Relaxed structures from a DFT study of the Σ97 (5 5 12)[1-10] symmetric tilt grain boundary in bcc Ta

They can include metastable forms and reference structures, such as a clean host or a free molecule. Learned potentials proposed many of the starting structures, and made any amorphous part.

One form of the boundary (Ta230), relaxed in r2SCAN:
230
Lattice="9.3474 0 0 2.3369 16.2744 0 0 0 27.5748" pbc="T T T"
Ta 5.88 14.674 0.219
Ta 10.478 14.682 0.199
Ta 5.865 11.871 0.623
Ta 10.492 11.873 0.618
Ta 5.847 9.064 0.729
Ta 10.512 9.059 0.729
Ta 1.169 6.218 0.79
Ta 5.843 6.226 0.777
Ta 1.17 3.36 0.928
Ta 5.842 3.384 0.925
Ta 5.842 0.474 1.124
Ta 1.167 0.424 1.212
Ta 3.503 13.763 1.641
Ta 8.18 13.882 1.932
Ta 3.506 8.202 2.129
Ta 8.182 8.219 2.145
Ta 3.503 10.992 2.053
Ta 8.183 11.084 2.101
Ta 3.509 5.352 2.176
Ta 8.178 5.359 2.179
Ta 3.491 2.485 2.3
Ta 8.193 2.48 2.293
Ta 5.934 15.816 2.609
Ta 10.42 15.819 2.598
Ta 5.843 10.194 3.441
Ta 10.518 10.189 3.444
Ta 5.861 13.034 3.371
Ta 10.495 13.034 3.368
Ta 5.843 1.541 3.547
Ta 1.172 4.472 3.515
Ta 5.843 4.477 3.497
Ta 1.166 7.329 3.472
Ta 5.851 7.337 3.465
Ta 1.168 1.61 3.613
Ta 3.496 14.943 3.869
Ta 3.504 12.218 4.822
Ta 8.162 0.747 4.947
Ta 3.528 0.754 4.947
Ta 3.539 3.68 4.897
Ta 8.151 3.678 4.895
Ta 3.519 6.538 4.881
Ta 8.172 6.544 4.885
Ta 3.51 9.385 4.874
Ta 8.179 9.409 4.887
Ta 8.181 12.29 4.9
Ta 8.183 15.163 5.076
Ta 5.85 2.096 6.157
Ta 1.17 2.382 6.217
Ta 1.171 5.15 6.231
Ta 5.847 5.074 6.227
Ta 1.171 7.969 6.246
Ta 5.846 7.957 6.247
Ta 3.513 15.866 6.233
Ta 5.844 10.832 6.256
Ta 10.519 10.829 6.258
Ta 5.763 13.676 6.325
Ta 10.603 13.677 6.32
Ta 3.705 0.105 7.404
Ta 7.997 0.101 7.412
Ta 3.561 3.025 7.575
Ta 8.133 3.022 7.582
Ta 3.527 5.877 7.643
Ta 8.166 5.878 7.65
Ta 3.512 8.724 7.67
Ta 8.18 8.731 7.671
Ta 3.508 11.544 7.719
Ta 8.182 11.554 7.72
Ta 8.186 14.354 7.914
Ta 3.503 14.302 8.295
Ta 1.173 0.985 8.717
Ta 5.849 1.034 8.76
Ta 1.175 3.889 8.895
Ta 5.845 3.92 8.894
Ta 1.172 6.735 8.986
Ta 5.846 6.75 8.989
Ta 5.839 9.587 9.028
Ta 10.525 9.575 9.027
Ta 5.858 12.384 9.127
Ta 10.505 12.381 9.126
Ta 5.873 15.177 9.692
Ta 10.491 15.184 9.71
Ta 3.508 1.865 10.066
Ta 8.185 1.862 10.084
Ta 3.514 4.749 10.293
Ta 8.178 4.755 10.291
Ta 3.506 7.588 10.385
Ta 8.184 7.6 10.39
Ta 8.187 10.423 10.438
Ta 3.504 10.396 10.456
Ta 8.185 13.223 10.637
Ta 3.504 13.189 10.722
Ta 3.511 16.089 11.135
Ta 8.178 16.087 11.163
Ta 1.182 2.732 11.472
Ta 5.834 2.751 11.502
Ta 1.176 5.571 11.694
Ta 5.839 5.588 11.714
Ta 5.84 8.407 11.788
Ta 10.522 8.406 11.784
Ta 5.852 11.218 11.864
Ta 10.511 11.23 11.875
Ta 5.864 14.041 12.147
Ta 10.498 14.061 12.169
Ta 3.513 0.707 12.529
Ta 8.171 0.716 12.565
Ta 8.184 3.602 12.906
Ta 3.503 3.561 12.964
Ta 3.501 6.377 13.112
Ta 8.185 6.413 13.106
Ta 3.5 9.211 13.186
Ta 8.185 9.231 13.17
Ta 3.505 12.043 13.3
Ta 8.18 12.063 13.29
Ta 3.503 14.926 13.566
Ta 8.184 14.934 13.577
Ta 1.206 1.593 13.986
Ta 5.804 1.6 14.007
Ta 1.192 4.402 14.406
Ta 5.819 4.403 14.411
Ta 1.172 7.216 14.517
Ta 5.838 7.21 14.516
Ta 5.841 10.048 14.565
Ta 10.515 10.056 14.577
Ta 5.842 12.89 14.712
Ta 10.514 12.915 14.715
Ta 5.842 15.8 14.912
Ta 10.518 15.85 14.999
Ta 8.182 2.512 15.429
Ta 3.504 2.393 15.719
Ta 8.181 5.283 15.841
Ta 3.502 5.191 15.888
Ta 3.502 8.055 15.933
Ta 8.179 8.073 15.916
Ta 3.506 10.915 15.966
Ta 8.175 10.922 15.963
Ta 3.491 13.794 16.08
Ta 8.193 13.789 16.087
Ta 1.264 0.456 16.386
Ta 5.75 0.458 16.396
Ta 1.189 3.241 17.156
Ta 5.824 3.241 17.158
Ta 1.166 6.086 17.231
Ta 5.841 6.08 17.228
Ta 5.834 8.938 17.253
Ta 10.519 8.945 17.26
Ta 5.841 11.797 17.284
Ta 10.512 11.802 17.303
Ta 5.841 14.734 17.334
Ta 10.516 14.665 17.4
Ta 8.188 1.331 17.656
Ta 8.18 4.057 18.61
Ta 3.503 3.985 18.687
Ta 3.505 6.865 18.674
Ta 8.175 6.89 18.661
Ta 3.512 9.73 18.673
Ta 8.165 9.736 18.669
Ta 3.533 12.596 18.682
Ta 8.146 12.594 18.685
Ta 3.523 15.527 18.735
Ta 8.156 15.521 18.734
Ta 3.502 1.112 18.864
Ta 5.834 14.178 19.945
Ta 8.171 0.408 20.02
Ta 1.165 5.446 20.045
Ta 5.841 5.443 20.044
Ta 5.838 8.318 20.035
Ta 10.513 8.306 20.033
Ta 10.513 11.125 20.018
Ta 5.837 11.2 20.015
Ta 10.514 13.892 20.005
Ta 1.081 2.598 20.107
Ta 5.921 2.598 20.112
Ta 3.688 16.173 21.2
Ta 7.98 16.17 21.191
Ta 3.519 10.396 21.437
Ta 8.158 10.397 21.43
Ta 8.123 13.249 21.362
Ta 3.551 13.252 21.369
Ta 3.502 4.72 21.507
Ta 8.176 4.731 21.506
Ta 3.505 7.543 21.458
Ta 8.173 7.55 21.457
Ta 3.499 1.92 21.702
Ta 8.181 1.973 22.082
Ta 5.835 15.24 22.548
Ta 10.511 15.289 22.505
Ta 5.839 12.354 22.682
Ta 10.509 12.385 22.683
Ta 1.159 6.699 22.814
Ta 5.845 6.688 22.816
Ta 5.838 9.524 22.777
Ta 10.512 9.539 22.774
Ta 1.179 3.893 22.913
Ta 5.827 3.891 22.914
Ta 1.193 1.091 23.497
Ta 5.812 1.097 23.479
Ta 3.499 14.412 23.872
Ta 8.177 14.41 23.853
Ta 3.507 11.519 24.078
Ta 8.17 11.525 24.081
Ta 3.497 5.851 24.225
Ta 8.181 5.879 24.244
Ta 3.5 8.675 24.177
Ta 8.178 8.687 24.172
Ta 3.499 3.052 24.425
Ta 8.181 3.085 24.51
Ta 3.507 0.187 24.95
Ta 8.174 0.186 24.922
Ta 5.85 13.524 25.29
Ta 10.502 13.543 25.259
Ta 5.846 10.687 25.502
Ta 10.508 10.703 25.481
Ta 1.163 7.869 25.571
Ta 5.844 7.867 25.576
Ta 1.174 5.044 25.662
Ta 5.832 5.056 25.651
Ta 5.82 2.234 25.934
Ta 1.186 2.213 25.956
Ta 8.171 15.567 26.317
Ta 3.514 15.559 26.353
Ta 3.501 12.672 26.693
Ta 8.181 12.713 26.752
Ta 3.499 9.862 26.893
Ta 8.183 9.897 26.9
Ta 3.499 7.043 26.957
Ta 8.184 7.063 26.974
Ta 3.505 4.212 27.078
Ta 8.179 4.231 27.088
Ta 3.5 1.34 27.365
Ta 8.181 1.348 27.353

The cleaved cell (Ta112, net moment 7 μB), relaxed in r2SCAN:
112
Lattice="4.6737 0 0 -2.3369 16.2744 0 0 0 39.9453" pbc="T T F"
Ta 1.17 3.038 7.088
Ta 1.17 5.8 7.144
Ta 1.17 8.634 7.334
Ta 1.17 11.513 7.509
Ta 1.17 14.407 7.705
Ta 3.507 1.163 8.035
Ta 3.507 4.03 8.216
Ta 3.507 6.87 8.395
Ta -1.167 9.74 8.544
Ta -1.167 12.623 8.701
Ta -1.167 15.454 8.954
Ta 1.17 1.999 9.442
Ta 1.17 4.813 9.646
Ta 1.17 7.657 9.811
Ta 1.17 10.523 9.966
Ta 1.17 13.388 10.139
Ta 1.17 16.221 10.433
Ta 3.507 2.805 10.873
Ta 3.507 5.663 11.062
Ta -1.167 8.528 11.211
Ta -1.167 11.407 11.348
Ta -1.167 14.291 11.565
Ta 1.17 0.867 11.973
Ta 1.17 3.695 12.327
Ta 1.17 6.541 12.435
Ta 1.17 9.409 12.573
Ta 1.17 12.293 12.727
Ta 1.17 15.184 12.999
Ta 3.507 1.73 13.515
Ta 3.507 4.531 13.735
Ta 3.507 7.377 13.847
Ta -1.167 10.257 13.958
Ta -1.167 13.161 14.128
Ta -1.167 16.078 14.5
Ta 1.17 2.575 15.013
Ta 1.17 5.377 15.145
Ta 1.17 8.246 15.233
Ta 1.17 11.135 15.333
Ta 1.17 14.021 15.473
Ta 3.507 0.589 16.201
Ta 3.507 3.422 16.423
Ta 3.507 6.261 16.511
Ta -1.167 9.136 16.559
Ta -1.167 12.021 16.647
Ta -1.167 14.955 16.814
Ta 1.17 1.361 17.738
Ta 1.17 4.172 17.861
Ta 1.17 7.031 17.914
Ta 1.17 9.914 17.948
Ta 1.17 12.85 18.023
Ta 1.17 15.975 19.021
Ta 3.507 2.556 19.236
Ta -1.167 14.141 19.2
Ta 3.507 5.445 19.262
Ta -1.167 8.347 19.263
Ta -1.167 11.232 19.278
Ta 1.17 10.384 20.643
Ta 1.17 1.682 20.67
Ta 1.17 4.557 20.68
Ta 1.17 7.47 20.669
Ta 1.17 13.384 20.661
Ta -1.167 15.248 21.556
Ta -1.167 9.455 21.929
Ta -1.167 12.354 21.891
Ta 3.507 3.662 22.017
Ta 3.507 6.549 21.959
Ta 3.507 0.804 22.104
Ta 1.17 14.324 23.124
Ta 1.17 11.416 23.213
Ta 1.17 5.649 23.347
Ta 1.17 8.538 23.287
Ta 1.17 2.813 23.42
Ta 1.17 0.053 23.96
Ta -1.167 13.417 24.45
Ta 3.507 7.634 24.641
Ta -1.167 10.517 24.565
Ta 3.507 4.784 24.747
Ta 3.507 1.98 24.896
Ta 1.17 15.456 25.525
Ta 1.17 12.547 25.813
Ta 1.17 9.662 25.943
Ta 1.17 6.802 26.039
Ta 1.17 3.957 26.152
Ta 1.17 1.167 26.477
Ta -1.167 14.605 26.957
Ta -1.167 11.701 27.182
Ta -1.167 8.813 27.301
Ta 3.507 5.96 27.448
Ta 3.507 3.132 27.591
Ta 3.507 0.307 28.012
Ta 1.17 13.726 28.378
Ta 1.17 10.847 28.546
Ta 1.17 7.961 28.681
Ta 1.17 5.099 28.834
Ta 1.17 2.255 29.082
Ta -1.167 15.662 29.542
Ta -1.167 12.828 29.789
Ta -1.167 9.963 29.937
Ta 3.507 7.1 30.085
Ta 3.507 4.262 30.264
Ta 3.507 1.453 30.517
Ta 1.17 14.888 30.989
Ta 1.17 12.055 31.2
Ta 1.17 9.176 31.343
Ta 1.17 6.319 31.49
Ta 1.17 3.497 31.718
Ta 1.17 0.631 31.921
Ta -1.167 13.86 32.23
Ta -1.167 10.969 32.396
Ta 3.507 8.098 32.561
Ta 3.507 5.269 32.758
Ta 3.507 2.515 32.857

The cleaved cell (Ta112, net moment 5.2 μB), relaxed in r2SCAN:
112
Lattice="4.6737 0 0 -2.3369 16.2744 0 0 0 39.9453" pbc="T T F"
Ta 1.17 3.081 6.924
Ta 1.17 5.801 6.981
Ta 1.17 8.599 7.178
Ta 1.17 11.39 7.414
Ta 3.507 1.24 7.962
Ta 3.507 4.029 8.068
Ta 3.507 6.84 8.266
Ta -1.167 9.699 8.391
Ta -1.167 12.439 8.563
Ta -1.167 15.378 8.882
Ta 1.17 1.967 9.269
Ta 1.17 4.794 9.505
Ta 1.17 7.618 9.672
Ta 1.17 13.379 9.806
Ta 1.17 10.453 9.87
Ta 1.17 16.235 10.306
Ta 3.507 2.786 10.711
Ta 3.507 5.637 10.929
Ta -1.167 8.514 11.072
Ta -1.167 11.412 11.171
Ta -1.167 14.262 11.34
Ta 1.17 0.83 11.8
Ta 1.17 3.667 12.178
Ta 1.17 6.514 12.292
Ta 1.17 9.38 12.445
Ta 1.17 12.285 12.518
Ta 1.17 15.142 12.822
Ta 3.507 1.693 13.365
Ta 3.507 4.499 13.585
Ta 3.507 7.352 13.704
Ta -1.167 10.252 13.784
Ta -1.167 13.147 13.929
Ta -1.167 16.045 14.322
Ta 1.17 2.537 14.863
Ta 1.17 5.352 14.996
Ta 1.17 8.231 15.091
Ta 1.17 11.129 15.149
Ta 1.17 14.002 15.286
Ta 3.507 0.556 16.048
Ta 3.507 3.39 16.262
Ta 3.507 6.238 16.361
Ta -1.167 9.12 16.407
Ta -1.167 12.002 16.468
Ta -1.167 14.925 16.636
Ta 1.17 1.327 17.588
Ta 1.17 4.143 17.709
Ta 1.17 7.016 17.76
Ta 1.17 9.902 17.778
Ta 1.17 12.835 17.846
Ta 1.17 15.962 18.872
Ta -1.167 14.126 19.026
Ta 3.507 2.544 19.079
Ta 3.507 5.431 19.104
Ta -1.167 8.328 19.103
Ta -1.167 11.217 19.105
Ta 1.17 1.677 20.517
Ta 1.17 4.548 20.524
Ta 1.17 7.457 20.513
Ta 1.17 10.37 20.477
Ta 1.17 13.362 20.484
Ta -1.167 15.236 21.381
Ta -1.167 12.345 21.714
Ta 3.507 6.539 21.803
Ta -1.167 9.445 21.769
Ta 3.507 3.653 21.864
Ta 3.507 0.801 21.954
Ta 1.17 14.315 22.945
Ta 1.17 11.407 23.037
Ta 1.17 8.528 23.127
Ta 1.17 5.64 23.193
Ta 1.17 2.808 23.273
Ta 1.17 0.053 23.782
Ta -1.167 13.421 24.269
Ta -1.167 10.516 24.412
Ta 3.507 7.633 24.483
Ta 3.507 4.782 24.587
Ta 3.507 1.976 24.754
Ta 1.17 15.44 25.352
Ta 1.17 12.531 25.635
Ta 1.17 9.652 25.778
Ta 1.17 6.795 25.885
Ta 1.17 3.957 26.001
Ta 1.17 1.158 26.318
Ta -1.167 14.571 26.766
Ta -1.167 11.692 27.02
Ta -1.167 8.812 27.144
Ta 3.507 5.958 27.283
Ta 3.507 3.13 27.459
Ta 3.507 0.322 27.831
Ta 1.17 13.705 28.191
Ta 1.17 10.835 28.39
Ta 1.17 7.968 28.534
Ta 1.17 5.107 28.671
Ta 1.17 2.267 28.928
Ta -1.167 15.688 29.29
Ta -1.167 12.784 29.675
Ta -1.167 9.942 29.788
Ta 3.507 7.099 29.937
Ta 3.507 4.255 30.102
Ta 3.507 1.431 30.407
Ta 1.17 14.876 30.698
Ta 1.17 11.998 31.039
Ta 1.17 9.175 31.205
Ta 1.17 6.323 31.344
Ta 1.17 3.498 31.558
Ta 1.17 0.664 31.876
Ta -1.167 14.072 32.064
Ta -1.167 10.973 32.252
Ta 3.507 8.105 32.415
Ta 3.507 5.265 32.583
Ta 3.507 2.462 32.854
Ta 1.17 15.971 33.021
